Relaxed structures: R-3m CdCl2(0001) on C2/m MnPS3(001)

7 cells of CdCl2(0001) on 3 of MnPS3(001), with [5-4-10] along [010]; the film is strained by +2.8% and +2.7% in the plane and −2.8% along its normal. The learned potential PET-MAD placed the film on the substrate, for up to three pairs of terminations. DFT then relaxed up to 6 Å on each side of the interface, with the rest of the substrate held and the rest of the film rigid, and the same atoms of each slab alone.

The interface (28 Cd, 56 Cl, 18 Mn, 18 P and 54 S atoms), relaxed in r2SCAN+rVV10:
174
Lattice="0 10.4383 0 -9.0411 5.2192 0 0 0 53.76" pbc="T T F"
S -2.995 3.523 7.187
S -5.934 5.219 7.195
S -9.023 6.915 7.187
S -2.995 6.915 7.187
S -6.009 8.742 7.187
S -8.947 10.438 7.195
S -2.92 10.438 7.195
S -6.009 12.134 7.187
S -9.023 13.962 7.187
P -3.972 5.219 7.707
P -6.986 10.438 7.707
P -0.959 10.438 7.707
Mn -0.961 3.475 8.804
Mn -6.989 6.963 8.804
Mn -0.961 6.963 8.804
Mn -3.975 8.694 8.804
Mn -3.975 12.182 8.804
Mn -6.989 13.913 8.804
P -3.978 5.219 9.901
P -6.992 10.438 9.901
P -0.964 10.438 9.901
S -1.941 1.696 10.421
S -4.955 3.523 10.421
S -8.044 5.219 10.413
S -2.017 5.219 10.413
S -4.955 6.915 10.421
S -7.968 8.742 10.421
S -1.941 8.742 10.421
S -5.03 10.438 10.413
S -7.968 12.134 10.421
S -1.008 3.523 13.684
S -3.946 5.219 13.692
S -7.035 6.915 13.684
S -1.008 6.915 13.684
S -4.022 8.742 13.684
S -6.96 10.438 13.692
S -0.932 10.438 13.692
S -4.022 12.134 13.684
S -7.035 13.962 13.684
P -8.012 5.219 14.204
P -1.985 5.219 14.204
P -4.998 10.438 14.204
Mn -1.988 1.744 15.301
Mn -5.001 3.475 15.301
Mn -5.001 6.963 15.301
Mn -8.015 8.694 15.301
Mn -1.988 8.694 15.301
Mn -8.015 12.182 15.301
P -8.018 5.219 16.398
P -1.99 5.219 16.398
P -5.004 10.438 16.398
S -2.967 3.523 16.918
S -6.057 5.219 16.91
S -0.029 5.219 16.91
S -8.995 6.915 16.918
S -2.967 6.915 16.918
S -5.981 8.742 16.918
S -3.043 10.438 16.91
S -5.981 12.134 16.918
S -8.995 13.962 16.918
S -2.031 1.699 20.18
S -5.045 3.52 20.177
S -7.99 5.221 20.187
S -1.967 5.218 20.186
S -5.044 6.919 20.18
S -8.06 8.736 20.172
S -2.032 8.737 20.182
S -4.975 10.438 20.186
S -8.064 12.138 20.174
P -6.024 5.219 20.7
P -9.04 10.435 20.692
P -3.01 10.438 20.702
Mn 0.001 1.742 21.799
Mn -3.013 3.476 21.8
Mn -3.016 6.961 21.803
Mn -6.026 8.694 21.795
Mn -0.003 8.696 21.799
Mn -6.03 12.184 21.791
P -6.028 5.221 22.899
P -9.039 10.435 22.888
P -3.015 10.443 22.902
S -0.972 3.514 23.414
S -4.067 5.216 23.425
S -7.004 6.921 23.42
S -0.982 6.91 23.416
S -3.994 8.745 23.426
S -7.074 10.44 23.391
S -1.054 10.44 23.425
S -3.999 12.145 23.413
S -7.018 13.961 23.409
Cl -5.875 3.542 26.802
Cl -2.022 4.316 26.787
Cl -8.482 6.538 26.777
Cl -4.613 7.275 26.782
Cl -0.721 8.037 26.796
Cl -7.194 10.262 26.838
Cl -3.312 10.998 26.79
Cd -1.584 2.065 28.156
Cd -4.17 5.046 28.163
Cd -0.306 5.796 28.197
Cd -6.758 8.017 28.179
Cd -2.881 8.773 28.163
Cd -5.458 11.752 28.199
Cd -8.046 14.741 28.164
Cl -3.728 2.806 29.546
Cl -6.326 5.785 29.546
Cl -2.461 6.544 29.549
Cl -1.155 10.27 29.541
Cl -8.915 8.765 29.553
Cl -5.026 9.509 29.554
Cl -7.619 12.512 29.558
Cl -1.593 2.064 32.452
Cl -4.176 5.046 32.452
Cl -0.301 5.792 32.452
Cl -6.759 8.029 32.452
Cl -2.884 8.774 32.452
Cl -5.467 11.757 32.452
Cl -8.05 14.739 32.452
Cd -3.745 2.809 33.836
Cd -6.328 5.792 33.836
Cd -2.453 6.537 33.836
Cd -8.911 8.774 33.836
Cd -5.037 9.519 33.836
Cd -1.162 10.265 33.836
Cd -7.62 12.502 33.836
Cl -5.897 3.554 35.22
Cl -2.023 4.3 35.22
Cl -8.481 6.537 35.22
Cl -4.606 7.282 35.22
Cl -0.731 8.028 35.22
Cl -7.189 10.264 35.22
Cl -3.314 11.01 35.22
Cl -3.745 2.809 38.081
Cl -6.328 5.792 38.081
Cl -2.454 6.537 38.081
Cl -8.911 8.774 38.081
Cl -5.037 9.52 38.081
Cl -1.162 10.265 38.081
Cl -7.62 12.502 38.081
Cd -5.898 3.555 39.466
Cd -2.023 4.3 39.466
Cd -8.481 6.537 39.466
Cd -4.606 7.283 39.466
Cd -0.731 8.028 39.466
Cd -7.189 10.265 39.466
Cd -3.314 11.011 39.466
Cl -1.592 2.063 40.85
Cl -4.175 5.045 40.85
Cl -0.301 5.791 40.85
Cl -6.758 8.028 40.85
Cl -2.884 8.773 40.85
Cl -5.467 11.756 40.85
Cl -8.05 14.738 40.85
Cl -5.894 3.556 43.784
Cl -2.019 4.302 43.784
Cl -8.477 6.538 43.784
Cl -4.603 7.284 43.784
Cl -0.728 8.03 43.784
Cl -7.186 10.266 43.784
Cl -3.311 11.012 43.784
Cd -1.589 2.064 45.165
Cd -4.172 5.047 45.165
Cd -0.298 5.792 45.165
Cd -6.755 8.029 45.165
Cd -2.881 8.775 45.165
Cd -5.464 11.757 45.165
Cd -8.047 14.739 45.165
Cl -3.741 2.808 46.554
Cl -6.324 5.79 46.554
Cl -2.449 6.536 46.554
Cl -8.907 8.773 46.554
Cl -5.032 9.518 46.554
Cl -1.158 10.264 46.554
Cl -7.616 12.501 46.554

The strained slab of R-3m CdCl2(0001) alone (28 Cd and 56 Cl atoms), relaxed in r2SCAN+rVV10:
84
Lattice="0 10.4383 0 -9.0411 5.2192 0 0 0 33.6" pbc="T T F"
Cl -5.904 3.556 6.898
Cl -2.03 4.302 6.898
Cl -8.487 6.538 6.898
Cl -4.613 7.284 6.898
Cl -0.738 8.03 6.898
Cl -7.196 10.266 6.898
Cl -3.321 11.012 6.898
Cd -1.598 2.066 8.286
Cd -4.181 5.048 8.286
Cd -0.306 5.794 8.286
Cd -6.764 8.03 8.286
Cd -2.889 8.776 8.286
Cd -5.472 11.758 8.286
Cd -8.056 14.741 8.286
Cl -3.749 2.811 9.668
Cl -6.332 5.793 9.668
Cl -2.458 6.538 9.668
Cl -8.915 8.775 9.668
Cl -5.041 9.521 9.668
Cl -1.166 10.267 9.668
Cl -7.624 12.503 9.668
Cl -1.595 2.064 12.6
Cl -4.178 5.047 12.6
Cl -0.303 5.793 12.6
Cl -6.761 8.029 12.6
Cl -2.886 8.775 12.6
Cl -5.469 11.757 12.6
Cl -8.053 14.74 12.6
Cd -3.747 2.81 13.985
Cd -6.33 5.792 13.985
Cd -2.455 6.538 13.985
Cd -8.913 8.775 13.985
Cd -5.039 9.52 13.985
Cd -1.164 10.266 13.985
Cd -7.622 12.502 13.985
Cl -5.9 3.555 15.369
Cl -2.025 4.301 15.369
Cl -8.483 6.537 15.369
Cl -4.608 7.283 15.369
Cl -0.733 8.028 15.369
Cl -7.191 10.265 15.369
Cl -3.317 11.011 15.369
Cl -3.747 2.81 18.23
Cl -6.33 5.793 18.23
Cl -2.456 6.538 18.23
Cl -8.914 8.775 18.23
Cl -5.039 9.521 18.23
Cl -1.164 10.266 18.23
Cl -7.622 12.503 18.23
Cd -5.9 3.555 19.614
Cd -2.025 4.301 19.614
Cd -8.483 6.538 19.614
Cd -4.608 7.283 19.614
Cd -0.733 8.029 19.614
Cd -7.191 10.266 19.614
Cd -3.317 11.011 19.614
Cl -1.594 2.064 20.999
Cl -4.178 5.046 20.999
Cl -0.303 5.792 20.999
Cl -6.761 8.028 20.999
Cl -2.886 8.774 20.999
Cl -5.469 11.756 20.999
Cl -8.052 14.739 20.999
Cl -5.896 3.557 23.932
Cl -2.022 4.302 23.932
Cl -8.479 6.539 23.932
Cl -4.605 7.285 23.932
Cl -0.73 8.03 23.932
Cl -7.188 10.267 23.932
Cl -3.313 11.013 23.932
Cd -1.591 2.065 25.314
Cd -4.175 5.047 25.314
Cd -0.3 5.793 25.314
Cd -6.758 8.03 25.314
Cd -2.883 8.775 25.314
Cd -5.466 11.758 25.314
Cd -8.049 14.74 25.314
Cl -3.743 2.809 26.702
Cl -6.326 5.791 26.702
Cl -2.451 6.537 26.702
Cl -8.909 8.774 26.702
Cl -5.035 9.519 26.702
Cl -1.16 10.265 26.702
Cl -7.618 12.501 26.702
